Relaxed surfaces of TaCVHg (P-3m1)

Miller indices refer to the conventional cell with roughly a = 3.0 Å, c = 14.5 Å. A slab's termination, or an adsorbate's site, needn't be the most stable one. Unless it was free, the lattice is the bulk crystal's, which may come from another functional.

A (0001) slab (4 C, 4 Hg, 4 Ta and 4 V atoms, net moment 1 μB), relaxed in r2SCAN:
16
Lattice="3.0787 0 0 -1.5394 2.6662 0 0 0 40.6577" pbc="T T F"
Hg 1.539 0.889 7.461
V 0 1.777 9.719
C 0 0 10.725
Ta 1.539 0.889 12.003
Ta 0 1.777 14.484
C 0 0 15.751
V 1.539 0.889 16.762
Hg 0 1.777 19.027
Hg 1.539 0.889 21.631
V 0 1.777 23.896
C 0 0 24.907
Ta 1.539 0.889 26.174
Ta 0 1.777 28.655
C 0 0 29.932
V 1.539 0.889 30.939
Hg 0 1.777 33.197
